Relaxed structures from a DFT study of an adlayer of N(CH3)2 on Mo/N-terminated β-Mo2N(001)

They can include metastable forms and reference structures, such as a clean host or a free molecule. Learned potentials proposed many of the starting structures, and made any amorphous part.

A slab (C14H42Mo72N43), relaxed in rev-vdW-DF2 with the first 72 atoms held:
171
Lattice="12.0037 0 0 -3.0009 9.0027 0 0 0 27.5" pbc="T T F"
Mo 1.511 1.5 6
Mo 7.512 1.5 6
Mo -1.49 4.501 6
Mo 4.511 4.501 6
Mo 1.51 7.502 6
Mo 7.512 7.502 6
N 0.01 0 6.094
N 6.012 0 6.094
N 3.011 3.001 6.094
N 9.013 3.001 6.094
N 0.01 6.002 6.094
N 6.012 6.002 6.094
Mo 4.511 1.5 6.189
Mo 10.513 1.5 6.189
Mo 1.511 4.501 6.189
Mo 7.512 4.501 6.189
Mo -1.49 7.502 6.189
Mo 4.511 7.502 6.189
Mo 3.011 0 7.997
Mo 9.013 0 7.997
Mo 0.01 3.001 7.997
Mo 6.012 3.001 7.997
Mo 3.011 6.002 7.997
Mo 9.013 6.002 7.997
N 1.511 1.5 8.091
N 7.512 1.5 8.091
N -1.49 4.501 8.091
N 4.511 4.501 8.091
N 1.51 7.502 8.091
N 7.512 7.502 8.091
Mo 0.01 0 8.185
Mo 6.012 0 8.185
Mo 3.011 3.001 8.185
Mo 9.013 3.001 8.185
Mo 0.01 6.002 8.185
Mo 6.012 6.002 8.185
Mo 4.511 1.5 9.993
Mo 10.513 1.5 9.993
Mo 1.511 4.501 9.993
Mo 7.512 4.501 9.993
Mo -1.49 7.502 9.993
Mo 4.511 7.502 9.993
N 3.011 0 10.088
N 9.013 0 10.088
N 0.01 3.001 10.088
N 6.012 3.001 10.088
N 3.011 6.002 10.088
N 9.013 6.002 10.088
Mo 1.511 1.5 10.182
Mo 7.512 1.5 10.182
Mo -1.49 4.501 10.182
Mo 4.511 4.501 10.182
Mo 1.51 7.502 10.182
Mo 7.512 7.502 10.182
Mo 0.01 0 11.99
Mo 6.012 0 11.99
Mo 3.011 3.001 11.99
Mo 9.013 3.001 11.99
Mo 0.01 6.002 11.99
Mo 6.012 6.002 11.99
N 4.511 1.5 12.084
N 10.513 1.5 12.084
N 1.511 4.501 12.084
N 7.512 4.501 12.084
N -1.49 7.502 12.084
N 4.511 7.502 12.084
Mo 3.011 0 12.178
Mo 9.013 0 12.178
Mo 0.01 3.001 12.178
Mo 6.012 3.001 12.178
Mo 3.011 6.002 12.178
Mo 9.013 6.002 12.178
Mo -1.483 4.497 13.93
N 0.02 0.002 14.037
N 2.998 3.001 14.027
N 9.024 2.986 14.043
N -0.001 5.996 14.037
N 6.024 6.005 14.027
Mo 1.461 7.509 14.02
Mo 7.542 1.465 14.141
Mo 4.492 4.503 14.074
N 3.005 8.99 14.107
Mo 1.54 1.48 14.151
Mo 4.46 1.475 14.229
Mo 7.528 4.481 14.233
Mo 4.566 7.534 14.245
Mo 7.499 7.535 14.158
Mo 10.515 1.485 14.279
Mo 1.529 4.538 14.251
Mo -1.463 7.521 14.287
Mo 5.979 3.027 15.848
Mo -0.026 2.978 15.905
Mo 3.046 6.047 15.851
Mo 9.052 5.99 15.889
Mo 3.195 0.089 16.018
N -1.491 4.489 15.961
Mo 5.866 8.897 16.011
N 4.514 4.557 16.14
Mo 6.196 5.88 16.119
N 1.545 7.463 16.084
Mo 6.061 0.069 16.21
N 7.498 1.585 16.248
Mo 9.058 2.904 16.151
Mo 2.947 3.136 16.152
Mo -0.036 6.032 16.16
Mo -2.933 8.972 16.175
N 1.557 1.512 16.252
N 7.52 7.519 16.271
H -0.559 1.913 17.739
H 5.521 3.373 17.715
N 4.494 8.516 17.799
N 4.553 0.246 17.897
H 7.349 3.259 17.914
H -0.463 3.771 17.881
H 9.456 5.05 17.923
H 3.306 6.728 17.892
H 9.452 6.916 17.853
N 2.719 3.596 18.149
N 6.559 5.214 18.078
N -0.639 6.014 18.126
H 5.055 6.498 18.072
C 11.037 2.827 18.242
N 9.605 2.863 18.183
C 6.446 3.805 18.224
N -2.846 8.929 18.223
H 4.276 2.281 18.305
C 9.927 6 18.29
H 1.545 7.162 18.274
C 4.245 7.185 18.301
H 2.211 0.241 18.492
H 1.23 2.176 18.497
H 4.338 4.906 18.462
H 7.112 8.607 18.486
H 7.723 1.435 18.589
C 4.565 1.374 18.82
C 1.505 8.108 18.807
C 7.676 0.408 18.939
C 1.835 2.89 19.042
C 3.544 4.412 19.012
C 8.011 8.799 19.082
C -1.675 8.945 19.065
H 5.542 1.501 19.303
H -0.599 2.732 19.274
H 6.207 3.502 19.26
H 1.072 5.557 19.271
H 6.613 6.906 19.327
C -0.004 5.698 19.395
C 6.75 5.828 19.378
H 9.628 6.046 19.351
H 4.081 7.167 19.392
H 0.573 8.14 19.382
H 8.609 0.189 19.481
H -1.494 7.948 19.503
H 3.846 1.196 19.639
C 9.142 3.035 19.563
H 1.2 3.584 19.611
H 2.944 5.165 19.56
H 2.317 8.149 19.551
H 6.865 0.299 19.676
H 10.852 0.716 19.68
H 8.06 3.044 19.675
H 2.418 2.345 19.806
H 4.011 3.784 19.804
H -0.423 4.779 19.838
H 7.746 5.629 19.81
H 8.156 7.986 19.817
H 1.196 0.625 19.926
H 9.519 3.978 20.002
H 6.008 5.434 20.107
H -0.163 6.494 20.149
H 9.525 2.219 20.206

A slab (C14H42Mo72N43), relaxed in rev-vdW-DF2 with the first 72 atoms held:
171
Lattice="12.0037 0 0 -3.0009 9.0027 0 0 0 27.5" pbc="T T F"
Mo 1.511 1.5 6
Mo 7.512 1.5 6
Mo -1.49 4.501 6
Mo 4.511 4.501 6
Mo 1.51 7.502 6
Mo 7.512 7.502 6
N 0.01 0 6.094
N 6.012 0 6.094
N 3.011 3.001 6.094
N 9.013 3.001 6.094
N 0.01 6.002 6.094
N 6.012 6.002 6.094
Mo 4.511 1.5 6.189
Mo 10.513 1.5 6.189
Mo 1.511 4.501 6.189
Mo 7.512 4.501 6.189
Mo -1.49 7.502 6.189
Mo 4.511 7.502 6.189
Mo 3.011 0 7.997
Mo 9.013 0 7.997
Mo 0.01 3.001 7.997
Mo 6.012 3.001 7.997
Mo 3.011 6.002 7.997
Mo 9.013 6.002 7.997
N 1.511 1.5 8.091
N 7.512 1.5 8.091
N -1.49 4.501 8.091
N 4.511 4.501 8.091
N 1.51 7.502 8.091
N 7.512 7.502 8.091
Mo 0.01 0 8.185
Mo 6.012 0 8.185
Mo 3.011 3.001 8.185
Mo 9.013 3.001 8.185
Mo 0.01 6.002 8.185
Mo 6.012 6.002 8.185
Mo 4.511 1.5 9.993
Mo 10.513 1.5 9.993
Mo 1.511 4.501 9.993
Mo 7.512 4.501 9.993
Mo -1.49 7.502 9.993
Mo 4.511 7.502 9.993
N 3.011 0 10.088
N 9.013 0 10.088
N 0.01 3.001 10.088
N 6.012 3.001 10.088
N 3.011 6.002 10.088
N 9.013 6.002 10.088
Mo 1.511 1.5 10.182
Mo 7.512 1.5 10.182
Mo -1.49 4.501 10.182
Mo 4.511 4.501 10.182
Mo 1.51 7.502 10.182
Mo 7.512 7.502 10.182
Mo 0.01 0 11.99
Mo 6.012 0 11.99
Mo 3.011 3.001 11.99
Mo 9.013 3.001 11.99
Mo 0.01 6.002 11.99
Mo 6.012 6.002 11.99
N 4.511 1.5 12.084
N 10.513 1.5 12.084
N 1.511 4.501 12.084
N 7.512 4.501 12.084
N -1.49 7.502 12.084
N 4.511 7.502 12.084
Mo 3.011 0 12.178
Mo 9.013 0 12.178
Mo 0.01 3.001 12.178
Mo 6.012 3.001 12.178
Mo 3.011 6.002 12.178
Mo 9.013 6.002 12.178
Mo 1.523 7.497 13.925
N 6.003 0.013 14.018
Mo 7.491 1.499 13.987
N 3.005 3.008 14.05
N 9.029 3.018 14.01
N 6.018 5.999 14.026
N -2.999 8.997 14.006
Mo 1.471 1.551 14.1
Mo 4.535 4.505 14.076
N 0.024 5.993 14.076
Mo 7.503 7.465 14.119
Mo -1.464 4.499 14.21
Mo 10.497 1.518 14.266
Mo 4.529 1.559 14.27
Mo 1.528 4.497 14.302
Mo 7.534 4.5 14.275
Mo -1.508 7.45 14.264
Mo 4.535 7.535 14.256
Mo 9.024 0.057 15.902
Mo 6.018 3.004 15.913
Mo 3.019 6.019 15.887
N 1.523 7.491 15.944
Mo 0.013 8.966 15.851
N 7.5 1.513 16.032
Mo -2.964 8.98 15.994
Mo 9.014 3.033 16.103
Mo 3.048 8.983 16.119
N 1.528 1.475 16.181
Mo -0.009 2.937 16.164
Mo 3.012 3.007 16.231
N 4.532 4.512 16.168
Mo -0.051 6.03 16.192
Mo 6.011 6.034 16.157
Mo 9.016 6.055 16.179
N 7.478 7.569 16.205
N -1.494 4.503 16.363
H -0.883 8.587 17.602
H 3.948 6.547 17.826
H 0.982 8.66 17.778
H 6.438 2.502 17.903
H 2.089 6.62 17.915
H 8.363 0.552 18.003
N 8.598 2.664 18.088
N 3.123 8.482 18.103
H 8.649 8.461 18.053
N -0.084 2.661 18.194
N 3.034 3.068 18.235
H 7.18 4.151 18.172
N 5.899 6.118 18.197
N 8.978 6.362 18.22
N 0.023 6.777 18.193
C 0.027 8.207 18.167
C 3.052 7.047 18.277
H 1.213 1.018 18.387
H 10.018 1.186 18.396
C 7.297 3.094 18.423
H 1.647 4.616 18.375
H 6.743 8.026 18.403
C 8.946 1.36 18.546
H 4.353 1.489 18.471
H 4.933 4.299 18.597
H -1.138 4.401 18.657
C 9.067 7.685 18.744
C 0.513 1.606 18.977
C 2.346 4.067 19.011
C 6.15 7.311 18.966
H -1.918 7.975 19.01
C 3.79 2.192 19.087
C -0.809 3.48 19.129
H 8.97 4.429 19.064
C 5.368 5.148 19.128
H -0.079 8.67 19.161
H 6.216 1.193 19.347
H 3.084 6.763 19.34
H 5.202 7.791 19.251
C 6.068 0.118 19.412
H -0.268 0.96 19.42
C 8.913 5.471 19.362
H 7.051 2.949 19.496
H 10.321 2.956 19.547
H 3.045 4.771 19.484
H 8.699 1.186 19.615
C 0.222 6.403 19.589
H 4.506 2.742 19.733
H 0.383 5.342 19.726
H 8.476 7.813 19.67
H 3.135 1.629 19.786
H 1.059 2.011 19.849
H 6.144 4.803 19.834
H 4.601 5.611 19.772
H 1.794 3.615 19.854
H 7.978 5.635 19.933
H 6.667 7.074 19.915
H 2.098 8.94 19.915
H -0.173 3.705 20.006
H 1.094 6.926 20.027
H 9.732 5.668 20.077
H 3.843 8.716 20.089
H -0.649 6.699 20.209

A slab (C14H42Mo72N43), relaxed in rev-vdW-DF2 with the first 72 atoms held:
171
Lattice="12.0037 0 0 -3.0009 9.0027 0 0 0 27.5" pbc="T T F"
Mo 1.511 1.5 6
Mo 7.512 1.5 6
Mo -1.49 4.501 6
Mo 4.511 4.501 6
Mo 1.51 7.502 6
Mo 7.512 7.502 6
N 0.01 0 6.094
N 6.012 0 6.094
N 3.011 3.001 6.094
N 9.013 3.001 6.094
N 0.01 6.002 6.094
N 6.012 6.002 6.094
Mo 4.511 1.5 6.189
Mo 10.513 1.5 6.189
Mo 1.511 4.501 6.189
Mo 7.512 4.501 6.189
Mo -1.49 7.502 6.189
Mo 4.511 7.502 6.189
Mo 3.011 0 7.997
Mo 9.013 0 7.997
Mo 0.01 3.001 7.997
Mo 6.012 3.001 7.997
Mo 3.011 6.002 7.997
Mo 9.013 6.002 7.997
N 1.511 1.5 8.091
N 7.512 1.5 8.091
N -1.49 4.501 8.091
N 4.511 4.501 8.091
N 1.51 7.502 8.091
N 7.512 7.502 8.091
Mo 0.01 0 8.185
Mo 6.012 0 8.185
Mo 3.011 3.001 8.185
Mo 9.013 3.001 8.185
Mo 0.01 6.002 8.185
Mo 6.012 6.002 8.185
Mo 4.511 1.5 9.993
Mo 10.513 1.5 9.993
Mo 1.511 4.501 9.993
Mo 7.512 4.501 9.993
Mo -1.49 7.502 9.993
Mo 4.511 7.502 9.993
N 3.011 0 10.088
N 9.013 0 10.088
N 0.01 3.001 10.088
N 6.012 3.001 10.088
N 3.011 6.002 10.088
N 9.013 6.002 10.088
Mo 1.511 1.5 10.182
Mo 7.512 1.5 10.182
Mo -1.49 4.501 10.182
Mo 4.511 4.501 10.182
Mo 1.51 7.502 10.182
Mo 7.512 7.502 10.182
Mo 0.01 0 11.99
Mo 6.012 0 11.99
Mo 3.011 3.001 11.99
Mo 9.013 3.001 11.99
Mo 0.01 6.002 11.99
Mo 6.012 6.002 11.99
N 4.511 1.5 12.084
N 10.513 1.5 12.084
N 1.511 4.501 12.084
N 7.512 4.501 12.084
N -1.49 7.502 12.084
N 4.511 7.502 12.084
Mo 3.011 0 12.178
Mo 9.013 0 12.178
Mo 0.01 3.001 12.178
Mo 6.012 3.001 12.178
Mo 3.011 6.002 12.178
Mo 9.013 6.002 12.178
Mo 7.569 1.478 14.04
N 2.99 2.985 14.005
N 9.029 3.006 14.03
Mo -1.499 4.514 13.957
Mo 4.494 4.528 14.004
N 6.007 6.016 14.03
N -2.991 9 14.037
N 6.013 0.014 14.105
N 0.018 6.009 14.061
Mo 1.534 1.463 14.158
Mo 4.441 1.461 14.235
Mo 7.53 4.491 14.228
Mo 1.508 7.518 14.173
Mo 7.498 7.527 14.158
Mo 10.511 1.5 14.269
Mo 1.542 4.557 14.257
Mo -1.48 7.513 14.284
Mo 4.54 7.525 14.26
Mo 6.002 2.995 15.803
Mo -0.021 2.991 15.89
Mo 9.042 6.011 15.904
Mo 3.146 0.066 16.041
N -1.499 4.498 15.995
N 4.589 4.535 16.034
Mo 2.953 5.848 16.008
Mo 5.815 8.912 16.006
N 7.466 1.54 16.108
Mo 9.064 2.916 16.142
Mo 3.014 3.137 16.063
Mo 6.201 5.922 16.117
Mo 0.002 0.041 16.173
Mo -0.077 6.102 16.188
Mo 2.931 8.987 16.211
N 1.568 1.539 16.262
N 1.524 7.393 16.281
N 7.518 7.553 16.275
H -0.507 2.156 17.712
H 5.53 3.358 17.667
H 7.378 3.307 17.849
H 4.452 6.557 17.841
H 9.397 7.043 17.848
N 4.442 8.643 17.803
N 4.376 0.37 17.894
N 2.829 4.344 17.935
H 9.385 5.175 17.922
H -0.769 3.993 18.01
N 6.544 5.217 18.02
H 4.01 2.437 18.059
H 0.775 4.286 18.103
N 11.973 0.086 18.216
N 9.533 2.819 18.205
C 6.448 3.803 18.163
N -0.704 6.147 18.194
C 10.96 2.969 18.287
C 9.861 6.128 18.298
H 7.384 1.646 18.395
H 1.601 7.347 18.447
H 2.011 0.43 18.45
H 1.571 2.742 18.53
C 4.412 7.399 18.537
H 6.933 8.666 18.495
C 1.631 3.837 18.591
C 4.211 1.569 18.695
H 4.698 4.991 18.702
C 7.459 0.664 18.84
C 1.366 8.311 18.894
C 3.745 4.604 19.045
C 1.114 0.308 19.061
H 3.507 7.31 19.149
C 7.817 8.969 19.068
H 6.229 3.496 19.203
H 7.235 6.819 19.166
H 5.263 7.339 19.229
H 5.1 1.772 19.315
H -0.638 2.808 19.305
C 6.961 5.778 19.285
H 9.524 6.176 19.346
H 8.389 0.604 19.426
H 3.364 1.467 19.399
H 0.379 8.258 19.366
C -0.177 5.969 19.547
H 6.633 0.517 19.555
H 10.594 0.923 19.569
C 9.069 3.036 19.578
H 0.912 6.016 19.589
H 0.984 1.199 19.712
H 7.993 2.971 19.713
H 3.913 3.701 19.661
H 1.602 4.096 19.662
H 7.814 5.238 19.718
H 3.291 5.345 19.729
H 2.082 8.522 19.709
H -1.74 8.454 19.751
H 8.006 8.254 19.895
H 9.398 4.023 19.957
H -0.483 4.995 19.973
H 6.147 5.71 20.041
H -0.577 6.742 20.231
H 9.519 2.292 20.265

A slab (C16H48Mo72N44), relaxed in rev-vdW-DF2 with the first 72 atoms held:
180
Lattice="12.0037 0 0 -3.0009 9.0027 0 0 0 27.5" pbc="T T F"
Mo 1.511 1.5 6
Mo 7.512 1.5 6
Mo -1.49 4.501 6
Mo 4.511 4.501 6
Mo 1.51 7.502 6
Mo 7.512 7.502 6
N 0.01 0 6.094
N 6.012 0 6.094
N 3.011 3.001 6.094
N 9.013 3.001 6.094
N 0.01 6.002 6.094
N 6.012 6.002 6.094
Mo 4.511 1.5 6.189
Mo 10.513 1.5 6.189
Mo 1.511 4.501 6.189
Mo 7.512 4.501 6.189
Mo -1.49 7.502 6.189
Mo 4.511 7.502 6.189
Mo 3.011 0 7.997
Mo 9.013 0 7.997
Mo 0.01 3.001 7.997
Mo 6.012 3.001 7.997
Mo 3.011 6.002 7.997
Mo 9.013 6.002 7.997
N 1.511 1.5 8.091
N 7.512 1.5 8.091
N -1.49 4.501 8.091
N 4.511 4.501 8.091
N 1.51 7.502 8.091
N 7.512 7.502 8.091
Mo 0.01 0 8.185
Mo 6.012 0 8.185
Mo 3.011 3.001 8.185
Mo 9.013 3.001 8.185
Mo 0.01 6.002 8.185
Mo 6.012 6.002 8.185
Mo 4.511 1.5 9.993
Mo 10.513 1.5 9.993
Mo 1.511 4.501 9.993
Mo 7.512 4.501 9.993
Mo -1.49 7.502 9.993
Mo 4.511 7.502 9.993
N 3.011 0 10.088
N 9.013 0 10.088
N 0.01 3.001 10.088
N 6.012 3.001 10.088
N 3.011 6.002 10.088
N 9.013 6.002 10.088
Mo 1.511 1.5 10.182
Mo 7.512 1.5 10.182
Mo -1.49 4.501 10.182
Mo 4.511 4.501 10.182
Mo 1.51 7.502 10.182
Mo 7.512 7.502 10.182
Mo 0.01 0 11.99
Mo 6.012 0 11.99
Mo 3.011 3.001 11.99
Mo 9.013 3.001 11.99
Mo 0.01 6.002 11.99
Mo 6.012 6.002 11.99
N 4.511 1.5 12.084
N 10.513 1.5 12.084
N 1.511 4.501 12.084
N 7.512 4.501 12.084
N -1.49 7.502 12.084
N 4.511 7.502 12.084
Mo 3.011 0 12.178
Mo 9.013 0 12.178
Mo 0.01 3.001 12.178
Mo 6.012 3.001 12.178
Mo 3.011 6.002 12.178
Mo 9.013 6.002 12.178
N 6.013 0.006 14.043
Mo 1.538 1.514 14.049
Mo 7.526 1.515 14.039
N 3.022 2.991 14.015
N 9.022 3.012 14.029
Mo 4.526 4.493 14.038
N 0.012 5.995 14.036
N 6.004 6.016 14.037
Mo 1.519 7.498 14.002
N -2.99 8.999 14.042
Mo -1.501 4.513 14.154
Mo 7.507 7.491 14.174
Mo 4.548 1.512 14.282
Mo 10.536 1.52 14.274
Mo 1.538 4.532 14.252
Mo 7.524 4.531 14.259
Mo -1.517 7.493 14.261
Mo 4.512 7.549 14.276
Mo 5.999 2.985 15.897
Mo 3.013 5.983 15.899
Mo -0.014 8.966 15.915
Mo 5.992 9 15.92
Mo -0.023 2.917 15.968
Mo 9.013 6.019 15.958
N 1.593 1.519 16.127
N 7.548 1.53 16.125
Mo 2.992 3.112 16.137
N 4.586 4.535 16.09
N 1.555 7.49 16.064
Mo 6.019 0.043 16.21
Mo 11.936 0.116 16.189
Mo 8.996 3.097 16.161
Mo -0.076 6.093 16.158
Mo 6.085 6.052 16.166
N -1.464 4.527 16.285
N 7.561 7.551 16.311
H 3.662 5.542 17.893
H 0.761 8.523 17.931
C -0.228 2.16 18.033
H -1.082 8.558 17.963
N -0.225 0.71 18.067
N 2.802 3.596 18.085
H 1.849 5.501 18.131
N -0.198 6.628 18.116
N 5.969 0.082 18.202
N 8.775 3.095 18.176
N 6.141 5.801 18.166
H 4.814 1.826 18.282
H 5.058 3.984 18.262
H 8.052 1.119 18.388
H 10.818 2.554 18.385
C 2.803 5.003 18.393
C -0.168 8.051 18.362
H 9.338 5.113 18.495
H 4.13 7.371 18.568
H 0.572 2.569 18.663
H 6.76 3.852 18.738
H 6.722 7.758 18.686
C 5.874 4.509 18.781
C 5.313 1.126 18.964
H 2.605 1.722 19.028
C 8.56 1.897 18.975
C 9.15 4.184 19.058
H -0.098 4.787 19.143
C 6.617 6.766 19.141
C 3.502 8.088 19.107
C 2.708 2.783 19.282
H 9.106 8.027 19.288
C 11.918 0.104 19.378
H 9.515 1.493 19.357
C -0.177 5.861 19.351
H -0.131 8.326 19.436
H 2.992 5.206 19.465
H 6.033 1.683 19.592
H 10.06 3.934 19.63
H 7.594 6.475 19.568
H 2.682 7.548 19.627
H 4.559 0.703 19.651
H 8.362 4.383 19.809
H 5.572 4.619 19.841
H 0.754 0.567 19.926
H 7.943 2.124 19.867
H 3.617 2.901 19.907
H 1.858 3.057 19.943
H 4.114 8.564 19.9
H 11.013 0.247 19.999
H -1.079 6.044 19.964
H 0.688 6.151 19.981
H 5.911 6.843 19.991
N 2.666 0.344 21.722
H 11.012 2.04 21.667
H 2.028 1.17 21.755
N 0.943 2.801 21.924
H -0.921 3.825 21.851
H -1.958 8.014 21.861
H 4.337 1.599 21.969
C -0.461 2.858 22.18
H 1.221 4.891 22.231
H 2.701 3.875 22.309
H -0.373 7.31 22.272
H 1.641 8.877 22.297
C 3.904 0.688 22.409
C -0.997 8.216 22.358
C 1.624 3.893 22.545
H -0.703 2.787 23.269
H -1.2 8.376 23.44
H 3.769 0.864 23.498
H 1.526 3.885 23.658

A slab (C16H48Mo72N44), relaxed in rev-vdW-DF2 with the first 72 atoms held:
180
Lattice="12.0037 0 0 -3.0009 9.0027 0 0 0 27.5" pbc="T T F"
Mo 1.511 1.5 6
Mo 7.512 1.5 6
Mo -1.49 4.501 6
Mo 4.511 4.501 6
Mo 1.51 7.502 6
Mo 7.512 7.502 6
N 0.01 0 6.094
N 6.012 0 6.094
N 3.011 3.001 6.094
N 9.013 3.001 6.094
N 0.01 6.002 6.094
N 6.012 6.002 6.094
Mo 4.511 1.5 6.189
Mo 10.513 1.5 6.189
Mo 1.511 4.501 6.189
Mo 7.512 4.501 6.189
Mo -1.49 7.502 6.189
Mo 4.511 7.502 6.189
Mo 3.011 0 7.997
Mo 9.013 0 7.997
Mo 0.01 3.001 7.997
Mo 6.012 3.001 7.997
Mo 3.011 6.002 7.997
Mo 9.013 6.002 7.997
N 1.511 1.5 8.091
N 7.512 1.5 8.091
N -1.49 4.501 8.091
N 4.511 4.501 8.091
N 1.51 7.502 8.091
N 7.512 7.502 8.091
Mo 0.01 0 8.185
Mo 6.012 0 8.185
Mo 3.011 3.001 8.185
Mo 9.013 3.001 8.185
Mo 0.01 6.002 8.185
Mo 6.012 6.002 8.185
Mo 4.511 1.5 9.993
Mo 10.513 1.5 9.993
Mo 1.511 4.501 9.993
Mo 7.512 4.501 9.993
Mo -1.49 7.502 9.993
Mo 4.511 7.502 9.993
N 3.011 0 10.088
N 9.013 0 10.088
N 0.01 3.001 10.088
N 6.012 3.001 10.088
N 3.011 6.002 10.088
N 9.013 6.002 10.088
Mo 1.511 1.5 10.182
Mo 7.512 1.5 10.182
Mo -1.49 4.501 10.182
Mo 4.511 4.501 10.182
Mo 1.51 7.502 10.182
Mo 7.512 7.502 10.182
Mo 0.01 0 11.99
Mo 6.012 0 11.99
Mo 3.011 3.001 11.99
Mo 9.013 3.001 11.99
Mo 0.01 6.002 11.99
Mo 6.012 6.002 11.99
N 4.511 1.5 12.084
N 10.513 1.5 12.084
N 1.511 4.501 12.084
N 7.512 4.501 12.084
N -1.49 7.502 12.084
N 4.511 7.502 12.084
Mo 3.011 0 12.178
Mo 9.013 0 12.178
Mo 0.01 3.001 12.178
Mo 6.012 3.001 12.178
Mo 3.011 6.002 12.178
Mo 9.013 6.002 12.178
Mo -1.487 4.485 13.941
Mo 1.505 7.479 13.928
N 3.007 3.01 14.05
N 9.017 2.998 14
N 0.027 6.002 13.983
N 6.014 6.013 13.997
N 0.009 0.013 14.108
Mo 1.504 1.542 14.147
Mo 7.522 1.507 14.135
Mo 4.531 4.45 14.094
Mo 7.474 7.542 14.135
N 3.015 9.002 14.085
Mo -1.528 7.502 14.229
Mo 4.534 1.532 14.257
Mo 10.581 1.496 14.286
Mo 1.509 4.491 14.286
Mo 7.474 4.463 14.257
Mo 4.494 7.502 14.284
Mo 3.113 0.091 15.898
N 10.434 4.467 15.949
Mo 9.019 2.893 16.009
Mo 0.001 3.096 16.026
Mo -0.136 6.04 15.991
Mo 3.038 6.04 16.048
Mo 6.014 5.955 16.021
Mo 9.007 6.008 15.979
N 1.453 7.401 15.964
Mo 5.879 -0.001 16.137
Mo 6.104 3.095 16.101
Mo 5.966 8.976 16.116
N 1.497 1.487 16.249
N 7.452 1.478 16.243
Mo 3.036 2.954 16.205
N 4.493 4.473 16.17
N 7.472 7.478 16.227
Mo -2.885 8.859 16.289
H 11.123 1.184 17.508
H -0.93 7.096 17.511
N 4.292 0.174 17.741
H 9.667 2.084 17.73
H -0.697 5.159 17.736
H 7.225 5.619 17.733
H 9.165 3.881 17.804
H 5.373 5.527 17.875
H 6.367 0.46 18.043
H 5.34 1.961 18.099
H 0.898 5.493 18.05
N 9.415 5.965 18.096
C -1.209 6.144 18.09
N 2.886 6.093 18.069
C 9.869 3.096 18.239
N -0.773 3.45 18.241
N 6.503 3.695 18.206
C 6.372 5.106 18.245
N 5.936 8.871 18.191
C 5.347 0.893 18.337
N 3.169 2.804 18.261
H 1.04 7.189 18.257
H 2.071 1.021 18.433
N -2.667 8.697 18.363
C 11.675 0.939 18.459
H 7.401 7.405 18.465
H 4.33 7.499 18.512
H 7.774 1.551 18.563
H 0.369 1.746 18.643
H 1.946 4.273 18.551
C 1.808 5.35 18.646
C 0.8 8.166 18.643
H -0.275 8.268 18.741
H 4.334 4.463 18.837
C 3.632 6.844 19.039
C 6.635 7.932 19.027
C 8.249 0.737 19.102
C 2.567 1.762 19.05
H -0.744 6.248 19.083
H 10.888 0.968 19.232
H 9.472 2.942 19.248
C 3.852 3.598 19.265
H 6.375 5.508 19.262
H 5.372 0.731 19.429
C 8.913 5.657 19.431
H 8.41 4.699 19.47
H 5.939 7.238 19.521
C 6.75 3.231 19.579
C -0.321 3.589 19.622
H 7.501 0.196 19.719
H 3.321 1.265 19.688
H 0.761 3.532 19.711
H 1.609 5.641 19.694
H 4.191 6.198 19.748
H 2.97 7.458 19.679
H 1.228 8.261 19.657
C -2.259 8.403 19.733
H 8.954 1.164 19.846
H 1.859 2.192 19.782
H 6.318 2.259 19.814
H 4.564 2.969 19.805
H 7.814 3.14 19.846
H 8.213 6.404 19.821
H -1.618 7.537 19.858
H 7.117 8.46 19.871
H 3.143 3.94 20.045
H -0.617 4.551 20.083
H 1.262 0.262 20.184
H 9.741 5.598 20.153
H -0.745 2.798 20.274
H 6.322 3.942 20.308
H 8.855 8.246 20.372
